Relaxed point defects in Ga5Te3As3 (Pc)

Each is one defect in a periodic cell, named by the atoms that it adds and removes. Nearby atoms may have rearranged, and its site needn't be the most stable one. Unless it was free, the lattice is the bulk crystal's, which may come from another functional.

Ga in place of one Te atom (As18Ga31Te17, charge -2, atomic moments summing to 0.5 μB), loosely relaxed in r2SCAN:
66
Lattice="-0.0071 8.184 -7.0675 10.044 0 -7.0224 -10.0582 -8.184 -7.1126" pbc="T T T"
Te 0.779 -0.952 -18.955
Ga 0.002 -3.03 -17.677
Te -2.405 1.019 -17.681
Ga -3.505 -1.121 -16.551
As 4.198 3.07 -16.453
Te 0.827 0.927 -15.44
Te 0.783 -2.84 -15.155
Ga 3.403 1.027 -15.247
Ga 0.014 -5.168 -14.178
Ga -0.014 2.986 -14.177
As -2.515 -5.113 -14.144
Te -2.395 -1.044 -14.144
As -2.511 3.06 -14.139
Te 7.653 7.161 -14.077
As -5.854 -3.065 -12.964
As -5.905 1.014 -12.963
Ga -3.482 1.117 -13.017
Ga -3.402 -3.178 -12.902
As 4.265 1.011 -12.92
Ga 6.63 5.021 -12.868
As 4.176 5.116 -12.933
Te 0.802 -0.937 -11.879
Ga -6.643 -5.089 -11.791
Ga 3.449 -5.072 -11.769
Ga 3.391 -1.051 -11.787
Ga 3.423 3.055 -11.796
Te 0.784 -5.35 -11.656
Ga -6.685 -1.043 -11.727
Te 0.773 2.839 -11.647
Ga 0 -3.043 -10.653
As -2.498 -3.059 -10.633
Te -2.384 1.04 -10.632
As -2.522 5.071 -10.593
Ga -0.03 5.144 -10.62
As 7.531 5.088 -10.554
Te 7.65 1.034 -10.52
As -5.833 -5.091 -9.429
Ga -3.369 -4.992 -9.377
Ga 6.568 -1.125 -9.44
As -5.787 -1.013 -9.422
As 4.13 -1.023 -9.398
As 4.171 3.086 -9.403
Ga -3.387 3.15 -9.351
As 4.125 7.175 -9.394
Ga -3.287 -1.107 -9.264
Ga 6.622 3.133 -9.323
Te -9.258 -7.244 -8.439
Te 0.718 0.92 -8.331
Ga -6.694 -7.111 -8.24
Ga 3.364 -3.083 -8.235
Ga -6.583 -3.036 -8.243
Ga 3.303 1.051 -8.228
Ga 3.41 5.111 -8.214
Te 0.68 -2.834 -8.094
Te 0.769 5.345 -8.105
Ga -2.262 -1.063 -7.057
Ga -0.031 3.044 -7.108
As -2.52 3.075 -7.038
Ga -3.282 0.91 -6.051
As -5.734 -3.072 -5.906
Ga -3.203 -3.001 -5.933
As 4.11 1.021 -5.864
Ga 6.543 1.11 -5.91
Te 0.714 -0.957 -4.863
Ga 3.295 -1.056 -4.681
Te 0.763 2.846 -4.584

Te in place of one As atom (As35Ga60Te37, charge +1), relaxed in r2SCAN:
132
Lattice="10.0582 -8.184 7.1126 10.0582 8.184 7.1126 -10.037 -8.184 14.0898" pbc="T T T"
Te 0.769 -0.973 2.22
Ga 3.325 -1.075 2.41
Ga 6.586 -1.129 4.721
As 4.161 -1.014 4.749
Ga 6.671 -5.026 4.809
As 4.219 3.077 4.753
Ga 6.661 3.158 4.818
Ga 3.43 -3.083 5.914
Ga 3.354 1.054 5.935
Te 0.787 -2.836 6.023
Ga 0.048 -5.152 7.026
As 7.576 -5.104 7.111
Te 7.722 -1.029 7.114
As 7.576 3.077 7.115
Ga 6.588 -7.071 8.238
Ga 6.59 1.104 8.237
As 4.164 -7.162 8.28
Ga 6.677 -3.158 8.338
Ga -3.374 -3.143 8.254
As 4.229 -3.069 8.277
As 4.166 1.023 8.281
Ga 6.676 5.031 8.336
Te 0.795 -0.951 9.283
Te 10.827 -0.952 9.333
Ga 3.44 -5.094 9.445
Ga 3.363 -1.049 9.456
Ga 13.386 -1.03 9.52
Te 0.794 -5.351 9.55
Te 10.832 -5.35 9.611
Te 10.842 2.825 9.612
Ga 0.072 -3.04 10.546
Te -2.321 -7.175 10.563
Te 7.721 -7.153 10.636
As 7.582 -3.081 10.64
As -2.46 -3.046 10.559
Ga 10.098 -3.032 10.619
Te 7.727 1.032 10.635
As 7.581 5.098 10.639
Ga 10.096 5.136 10.62
Ga -3.444 -5.025 11.611
As -5.866 -5.106 11.749
Ga 6.61 -9.294 11.757
As 4.188 -9.209 11.802
As 4.239 -5.102 11.808
Ga 6.609 -1.105 11.757
Ga 16.642 -1.083 11.84
As 4.186 -1.001 11.802
As 4.23 3.08 11.81
Ga 6.686 -5.026 11.869
As 14.217 -1.01 11.862
As 14.284 3.08 11.857
Ga 6.678 3.155 11.863
Te 0.842 -7.24 12.791
Te 10.85 -7.23 12.856
Ga -6.697 -7.146 12.933
Te 10.848 0.953 12.861
Ga 3.416 -7.141 12.982
Ga 3.48 -3.063 12.972
Ga 13.488 -3.076 13.03
Ga 3.364 1.06 12.985
Ga 13.413 1.065 13.044
Te 0.828 -2.795 13.076
Te 10.846 -2.839 13.137
Te -2.32 -9.235 14.127
Ga 10.105 -5.155 14.142
Te -2.445 -5.114 14.129
Ga 0.356 -5.137 14.107
Te 7.736 -9.205 14.16
As 7.585 -5.105 14.176
Te 7.733 -1.026 14.162
Te 17.778 -1.016 14.231
As 7.585 3.08 14.166
As 4.234 -11.254 15.339
As -5.945 -7.176 15.306
As 4.185 -7.168 15.345
Ga 6.61 -7.081 15.297
As 4.242 -3.073 15.347
As 4.169 1.018 15.337
Ga 6.595 1.101 15.265
Ga -3.544 -7.261 15.365
Ga 6.692 -3.152 15.396
As 14.285 -3.069 15.391
Ga -3.447 -2.983 15.466
Te 0.801 -9.148 16.347
Te 0.802 -0.961 16.34
Te 10.851 -0.952 16.408
Ga 3.421 -13.281 16.485
Ga 3.366 -9.235 16.52
Ga 3.482 -5.103 16.529
Ga 3.368 -1.052 16.519
Ga 13.493 -5.094 16.558
Ga 13.419 -1.047 16.571
Te 0.83 -5.359 16.669
Te 10.849 -5.348 16.664
Ga 0.056 -11.221 17.636
Ga 0.076 -3.019 17.649
As -2.463 -11.268 17.666
Te -2.317 -7.17 17.687
Te 7.737 -7.159 17.706
As -2.456 -3.064 17.708
As 7.594 -3.081 17.704
Ga 10.114 -3.039 17.675
Ga 6.592 -9.281 18.827
Ga 6.595 -1.119 18.826
As 4.17 -9.187 18.873
As 4.255 -5.106 18.89
Ga 6.698 -5.028 18.935
As 4.173 -1.023 18.872
Te 0.799 -15.41 19.885
Te 0.804 -7.214 19.88
Te 10.853 -7.225 19.917
Ga 3.439 -11.245 20.034
Ga 3.373 -7.119 20.066
Ga 3.445 -3.085 20.051
Ga 13.497 -3.08 20.087
Te 0.8 -11.018 20.158
Te 0.801 -2.829 20.171
Te 10.85 -2.842 20.197
Ga 0.056 -13.333 21.175
Te 7.735 -9.185 21.237
Ga 10.11 -5.155 21.212
Ga 0.06 -5.148 21.184
As 7.593 -5.106 21.24
As 4.19 -11.247 22.419
As 4.174 -7.161 22.416
Ga 6.599 -7.057 22.375
As 4.24 -3.073 22.414
Ga 6.687 -3.179 22.479
Ga 3.433 -13.281 23.605
Ga 3.445 -5.095 23.588
Te 10.846 -5.351 23.732
Te 7.732 -7.153 24.773

As in place of one Te atom (As37Ga60Te35, charge -1), relaxed in r2SCAN:
132
Lattice="10.0582 -8.184 7.1126 10.0582 8.184 7.1126 -10.037 -8.184 14.0898" pbc="T T T"
Te 0.792 -0.963 2.222
Ga 3.361 -1.054 2.387
Ga 6.591 -1.109 4.689
As 4.162 -1.016 4.744
As 4.229 3.082 4.735
Ga 6.681 -5.055 4.774
Ga 6.68 3.177 4.774
Ga 3.432 -3.087 5.907
Ga 3.362 1.064 5.92
Te 0.785 -2.841 6.022
Ga 0.042 -5.155 7.041
As 7.571 -5.112 7.094
Te 7.713 -1.022 7.101
As 7.574 3.085 7.093
Ga 6.586 -7.078 8.228
Ga 6.587 1.115 8.224
As 4.158 -7.163 8.274
Ga 6.679 -3.161 8.328
Ga -3.37 -3.147 8.328
As 4.228 -3.07 8.274
As 4.16 1.02 8.277
Ga 6.678 5.029 8.331
Te 0.793 -0.97 9.279
Te 10.845 -0.959 9.342
Ga 3.432 -5.095 9.446
Ga 3.356 -1.051 9.463
Te 0.789 -5.342 9.562
Te 10.845 -5.346 9.597
Te 10.845 2.83 9.596
Te -2.34 -7.155 10.591
Te 7.709 -7.155 10.637
As 7.577 -3.081 10.64
As -2.485 -3.044 10.633
Ga 0.023 -3.033 10.582
Ga 10.102 -3.037 10.614
Te 7.71 1.034 10.635
As 7.58 5.105 10.641
Ga 10.104 5.14 10.611
Ga 6.596 -9.292 11.772
As 4.168 -9.197 11.814
As -5.816 -5.095 11.77
As 4.226 -5.103 11.812
Ga -3.361 -5.013 11.829
Ga 6.592 -1.107 11.763
Ga 16.658 -1.109 11.795
As 4.165 -1.012 11.815
As 14.225 -1.016 11.842
As 4.229 3.083 11.81
As 14.287 3.076 11.847
Ga 6.675 -5.025 11.878
Ga 6.677 3.164 11.879
Te 0.799 -7.219 12.82
Te 10.852 -7.229 12.862
Ga -6.682 -7.117 12.948
Te 10.85 0.958 12.862
Ga 3.364 -7.123 13.003
Ga 3.418 -3.079 12.982
Ga 13.492 -3.077 13.016
Ga 3.356 1.065 12.996
Ga 13.421 1.054 13.028
Te 0.775 -2.822 13.097
Te 10.843 -2.845 13.138
Te -2.34 -9.21 14.127
As -2.483 -5.06 14.138
Ga 0.026 -5.144 14.098
Te 7.717 -9.207 14.181
Ga 10.099 -5.158 14.153
As 7.577 -5.111 14.186
Te 7.722 -1.025 14.168
Te 17.767 -1.025 14.216
As 7.579 3.087 14.189
Ga -3.451 -7.047 15.244
Ga -3.306 -2.967 15.244
As -5.877 -7.161 15.301
Ga 6.595 -7.081 15.334
As 4.23 -3.071 15.346
As 4.167 1.022 15.348
Ga 6.593 1.108 15.302
As 4.238 -11.254 15.35
As 4.168 -7.168 15.354
Ga 6.68 -3.155 15.406
As 14.285 -3.07 15.386
Te 0.787 -0.959 16.328
Te 0.811 -9.152 16.355
Te 10.853 -0.965 16.397
Ga 3.439 -13.278 16.521
Ga 3.439 -5.098 16.522
Ga 3.351 -1.049 16.531
Ga 3.382 -9.24 16.559
Te 0.792 -5.338 16.619
Ga 13.489 -5.093 16.557
Ga 13.418 -1.051 16.574
Te 10.846 -5.355 16.677
Ga 0.056 -11.227 17.635
As -2.478 -3.067 17.616
Ga 0.032 -3.024 17.63
As -2.466 -11.27 17.658
Te -2.328 -7.156 17.652
Te 7.707 -7.181 17.732
As 7.581 -3.082 17.712
Ga 10.1 -3.039 17.684
Ga 6.602 -1.107 18.831
As 4.218 -9.196 18.892
As 4.244 -5.115 18.884
Ga 6.699 -5.04 18.944
As 4.174 -1.013 18.88
Ga 6.664 -9.294 19.065
Te 0.811 -15.415 19.88
Te 0.811 -7.227 19.88
Te 10.851 -7.238 19.942
Ga 3.445 -3.087 20.042
Ga 3.453 -11.244 20.056
Ga 3.383 -7.147 20.077
Ga 13.495 -3.079 20.099
Te 0.799 -2.841 20.149
Te 0.796 -11.03 20.154
Te 10.847 -2.842 20.203
Ga 0.057 -13.343 21.164
As 7.764 -9.218 21.242
Ga 0.061 -5.156 21.162
Ga 10.084 -5.157 21.209
As 7.575 -5.154 21.254
Ga 6.675 -7.278 22.251
As 4.276 -11.251 22.404
As 4.226 -7.177 22.409
As 4.242 -3.08 22.409
Ga 6.693 -3.187 22.46
Ga 3.461 -13.263 23.566
Ga 3.385 -9.238 23.566
Ga 3.467 -5.124 23.564
Te 10.851 -5.354 23.73
Te 7.72 -7.174 24.739
